Relaxed structures: Pnma YCrO3(100) on F-43m GaSb(110)

2 cells of YCrO3(100) on 3 of GaSb(110), with [010] along [1-1-2]; the film is strained by +1.2% and −0.5% in the plane and −0.3% along its normal. The learned potential PET-MAD placed the film on the substrate, for up to three pairs of terminations. DFT then relaxed up to 6 Å on each side of the interface, with the rest of the substrate held and the rest of the film rigid, and the same atoms of each slab alone.

The interface (28 Cr, 33 Ga, 84 O, 33 Sb and 28 Y atoms), relaxed in r2SCAN+rVV10:
206
Lattice="4.3202 6.1097 0 -8.6404 6.1097 0 0 0 56" pbc="T T F"
Sb -2.166 1.736 6.847
Sb -6.486 7.846 6.847
Sb -2.166 7.846 6.847
Ga -0.007 0.458 7.626
Ga -4.328 6.568 7.626
Ga -0.007 6.568 7.626
Ga -2.155 3.026 9.184
Ga -6.476 9.136 9.184
Ga -2.156 9.136 9.184
Sb -4.317 4.568 9.312
Sb 0.003 4.568 9.312
Sb -4.317 10.677 9.312
Sb -2.157 1.552 11.419
Sb -6.477 7.662 11.419
Sb -2.157 7.662 11.419
Ga 0.003 0.015 11.455
Ga -4.317 6.124 11.455
Ga 0.003 6.124 11.455
Ga -2.16 3.055 13.601
Ga 2.16 3.055 13.601
Sb -4.32 4.582 13.601
Sb 0 4.582 13.601
Ga -2.16 9.165 13.601
Sb -4.32 10.692 13.601
Ga 0 0 15.761
Sb -2.16 1.527 15.761
Ga -4.32 6.11 15.761
Ga 0 6.11 15.761
Sb -6.48 7.637 15.761
Sb -2.16 7.637 15.761
Ga -2.16 3.055 17.921
Ga 2.16 3.055 17.921
Sb -4.32 4.582 17.921
Sb 0 4.582 17.921
Ga -2.16 9.165 17.921
Sb -4.32 10.692 17.921
Ga 0 0 20.081
Sb -2.16 1.527 20.081
Ga -4.32 6.11 20.081
Ga 0 6.11 20.081
Sb -6.48 7.637 20.081
Sb -2.16 7.637 20.081
Ga -2.16 3.055 22.241
Ga 2.16 3.055 22.241
Sb -4.32 4.582 22.241
Sb 0 4.582 22.241
Ga -2.16 9.165 22.241
Sb -4.32 10.692 22.241
Sb -2.099 1.49 24.367
Ga -4.334 6.127 24.358
Ga 0.017 6.133 24.38
Sb -6.47 7.657 24.381
Ga -4.269 12.179 24.439
Sb -2.173 7.646 24.459
Sb -4.312 4.353 26.33
Ga -2.057 3.035 26.482
Sb 0.053 4.612 26.51
Ga -6.401 9.247 26.47
Ga -2.278 9.156 26.674
Sb -4.323 10.808 26.712
Ga -4.151 6.176 28.088
Sb -6.221 7.61 28.505
Ga 0.064 6.194 28.608
Ga -0.002 0.471 28.68
Sb -2.224 1.836 28.784
Sb -2.159 7.64 28.912
O -0.4 5.177 30.068
O 0.069 0.493 30.605
O -4.342 3.643 30.61
O 2.371 3.984 30.701
Y -2.33 4.648 31.123
Y -6.794 8.037 31.444
O -2.821 9.81 31.352
Cr -1.292 1.637 31.529
Cr 0.85 4.826 31.517
O 1.547 6.592 31.535
Cr -3.373 7.997 31.537
Cr -5.529 4.739 31.571
O -3.999 6.102 31.615
O 0.033 3.04 31.71
Y -0.142 7.929 31.876
Y -4.675 10.941 31.873
O -2.424 2.961 32.593
O -0.763 5.436 32.646
O -4.898 8.475 32.643
O -6.587 6.11 32.657
O -2.284 7.669 33.064
O -0.65 0.864 33.207
O -4.99 3.978 33.23
O 1.874 4.501 33.266
Y -0.301 3.384 33.923
Y -4.604 6.409 33.878
O 0.228 7.586 34.091
O -4.076 10.629 34.096
Cr -3.455 3.314 34.282
Cr -7.749 6.351 34.264
Cr -1.299 6.369 34.253
Cr -5.597 9.425 34.301
O -7.134 8.21 34.409
O -2.831 5.165 34.455
Y 2.005 6.312 34.608
Y -2.309 9.38 34.632
O -1.916 2.718 35.371
O -0.233 5.125 35.378
O -6.216 5.771 35.378
O -4.511 8.153 35.363
O -0.214 0.535 35.914
O -4.535 3.59 35.914
O 2.414 4.253 35.913
O -1.906 7.308 35.913
Y -2.293 4.779 36.651
Y -6.613 7.834 36.651
O 1.493 6.686 36.823
O -2.827 9.741 36.823
Cr -1.289 1.784 37.016
Cr -5.609 4.838 37.016
Cr 0.871 4.839 37.017
Cr -3.449 7.894 37.017
O 0.249 2.991 37.21
O -4.072 6.046 37.21
Y -0.284 7.954 37.378
Y -4.604 11.009 37.378
O -2.366 3.035 38.116
O -0.672 5.424 38.119
O -6.686 6.09 38.116
O -4.992 8.479 38.119
O -0.674 0.841 38.668
O -4.994 3.896 38.668
O 1.956 4.562 38.67
O -2.364 7.617 38.67
Y -0.286 3.372 39.409
Y -4.606 6.427 39.409
O 0.248 7.574 39.578
O -4.072 10.629 39.578
Cr -3.45 3.313 39.77
Cr -7.77 6.367 39.77
Cr -1.29 6.367 39.771
Cr -5.611 9.422 39.771
O -2.828 5.161 39.965
O -7.149 8.216 39.965
Y 2.026 6.307 40.135
Y -2.294 9.362 40.135
O -1.907 2.728 40.875
O -0.213 5.117 40.872
O -6.228 5.782 40.875
O -4.533 8.172 40.872
O -0.214 0.535 41.426
O -4.535 3.59 41.426
O 2.414 4.253 41.425
O -1.906 7.308 41.425
Y -2.293 4.779 42.163
Y -6.613 7.834 42.163
O 1.493 6.686 42.335
O -2.827 9.741 42.335
Cr -1.289 1.784 42.528
Cr -5.609 4.838 42.528
Cr 0.871 4.839 42.529
Cr -3.449 7.894 42.529
O 0.249 2.991 42.722
O -4.072 6.046 42.722
Y -0.284 7.954 42.89
Y -4.604 11.009 42.89
O -2.366 3.035 43.628
O -0.672 5.424 43.631
O -6.686 6.09 43.628
O -4.992 8.479 43.631
O -0.662 0.835 44.18
O -4.982 3.89 44.18
O 1.976 4.565 44.18
O -2.344 7.62 44.18
Y -0.276 3.358 44.898
Y -4.596 6.412 44.898
O 0.236 7.577 45.178
O -4.084 10.632 45.178
Cr -3.446 3.334 45.314
Cr -7.766 6.389 45.314
Cr -1.31 6.354 45.311
Cr -5.63 9.409 45.311
O 1.487 2.111 45.523
O -2.833 5.166 45.523
Y 2.069 6.282 45.691
Y -2.251 9.336 45.691
O -1.891 2.674 46.294
O -0.173 5.107 46.297
O -6.211 5.729 46.294
O -4.493 8.162 46.297
O -0.234 0.562 46.99
O -4.554 3.617 46.99
O 2.374 4.247 46.993
O -1.946 7.302 46.993
Y -2.345 4.825 47.83
Y -6.665 7.88 47.83
Cr -1.321 1.963 47.975
Cr 0.692 4.809 47.976
Cr -5.642 5.018 47.975
O 1.694 6.548 47.994
Cr -3.628 7.864 47.976
O -2.627 9.603 47.994
Y -0.094 7.812 48.315
Y -4.414 10.867 48.315
O 0.244 2.991 48.353
O -4.077 6.046 48.353
O -2.634 2.921 48.936
O -0.647 5.726 48.94
O -6.954 5.976 48.936
O -4.967 8.781 48.94

The strained slab of Pnma YCrO3(100) alone (28 Cr, 84 O and 28 Y atoms), relaxed in r2SCAN+rVV10:
140
Lattice="4.3202 6.1097 0 -8.6404 6.1097 0 0 0 32" pbc="T T F"
O 0.244 0.49 6.868
O -4.076 3.545 6.868
O 2.574 3.786 6.868
O -1.746 6.84 6.868
O 1.716 6.503 7.491
O -2.605 9.557 7.491
Y -2.32 4.775 7.562
Y -6.64 7.83 7.562
Cr -1.068 1.486 7.802
Cr -5.388 4.54 7.802
Cr 1.198 4.69 7.803
Cr -3.122 7.745 7.802
O 0.242 2.962 7.859
O -4.078 6.018 7.859
Y -0.05 7.752 7.974
Y -4.371 10.806 7.974
O -2.203 2.874 8.855
O -0.49 5.298 8.855
O -6.523 5.929 8.855
O -4.81 8.353 8.856
O -0.545 0.778 9.463
O -4.865 3.833 9.463
O 2.039 4.433 9.464
O -2.281 7.488 9.463
Y -0.179 3.261 10.123
Y -4.499 6.316 10.123
O 0.387 7.443 10.261
O -3.933 10.498 10.261
Cr -3.306 3.164 10.48
Cr -7.627 6.219 10.48
Cr -1.131 6.241 10.482
Cr -5.451 9.296 10.482
O -2.68 5.03 10.617
O -7.001 8.085 10.617
Y 2.145 6.199 10.873
Y -2.175 9.254 10.873
O -1.772 2.587 11.607
O -0.078 4.985 11.608
O -6.092 5.641 11.607
O -4.398 8.04 11.608
O -0.067 0.4 12.142
O -4.387 3.455 12.142
O 2.562 4.117 12.141
O -1.759 7.172 12.141
Y -2.146 4.644 12.88
Y -6.466 7.699 12.88
O 1.641 6.551 13.051
O -2.68 9.606 13.051
Cr -1.142 1.648 13.245
Cr -5.462 4.703 13.245
Cr 1.018 4.703 13.245
Cr -3.302 7.758 13.245
O 0.396 2.856 13.438
O -3.924 5.91 13.438
Y -0.137 7.818 13.607
Y -4.457 10.873 13.607
O -2.218 2.9 14.344
O -0.525 5.289 14.348
O -6.539 5.954 14.344
O -4.845 8.344 14.348
O -0.526 0.706 14.896
O -4.846 3.76 14.896
O 2.104 4.426 14.899
O -2.217 7.481 14.899
Y -0.139 3.237 15.638
Y -4.459 6.291 15.638
O 0.396 7.439 15.806
O -3.925 10.494 15.806
Cr -3.303 3.177 15.998
Cr -7.623 6.232 15.998
Cr -1.143 6.232 15.999
Cr -5.463 9.286 15.999
O -2.681 5.026 16.193
O -7.001 8.08 16.193
Y 2.173 6.172 16.363
Y -2.147 9.226 16.363
O -1.76 2.592 17.104
O -0.065 4.982 17.101
O -6.08 5.647 17.104
O -4.386 8.037 17.101
O -0.067 0.4 17.655
O -4.387 3.455 17.655
O 2.562 4.117 17.653
O -1.759 7.172 17.653
Y -2.146 4.644 18.392
Y -6.466 7.699 18.392
O 1.641 6.551 18.563
O -2.68 9.606 18.563
Cr -1.142 1.648 18.757
Cr -5.462 4.703 18.757
Cr 1.018 4.703 18.757
Cr -3.302 7.758 18.757
O 0.396 2.856 18.95
O -3.924 5.91 18.95
Y -0.137 7.818 19.119
Y -4.457 10.873 19.119
O -2.218 2.9 19.856
O -0.525 5.289 19.86
O -6.539 5.954 19.856
O -4.845 8.344 19.86
O -0.515 0.7 20.408
O -4.835 3.754 20.408
O 2.124 4.429 20.409
O -2.197 7.484 20.409
Y -0.128 3.222 21.127
Y -4.449 6.277 21.127
O 0.384 7.442 21.406
O -3.936 10.497 21.406
Cr -3.298 3.199 21.543
Cr -1.162 6.218 21.539
Cr -7.619 6.254 21.543
Cr -5.483 9.273 21.539
O -2.685 5.03 21.752
O -7.006 8.085 21.752
Y 2.217 6.146 21.919
Y -2.104 9.201 21.919
O -1.744 2.538 22.522
O -0.025 4.971 22.526
O -6.064 5.593 22.522
O -4.346 8.026 22.526
O -0.086 0.427 23.219
O -4.406 3.481 23.219
O 2.522 4.112 23.221
O -1.799 7.167 23.221
Y -2.197 4.689 24.058
Y -6.517 7.744 24.058
Cr -1.174 1.828 24.203
Cr 0.84 4.674 24.204
Cr -5.494 4.883 24.203
O 1.841 6.413 24.223
Cr -3.481 7.729 24.204
O -2.479 9.468 24.223
Y 0.054 7.677 24.544
Y -4.267 10.732 24.544
O 0.391 2.856 24.581
O -3.929 5.911 24.581
O -2.486 2.786 25.165
O -0.499 5.591 25.168
O -6.806 5.84 25.165
O -4.819 8.646 25.168
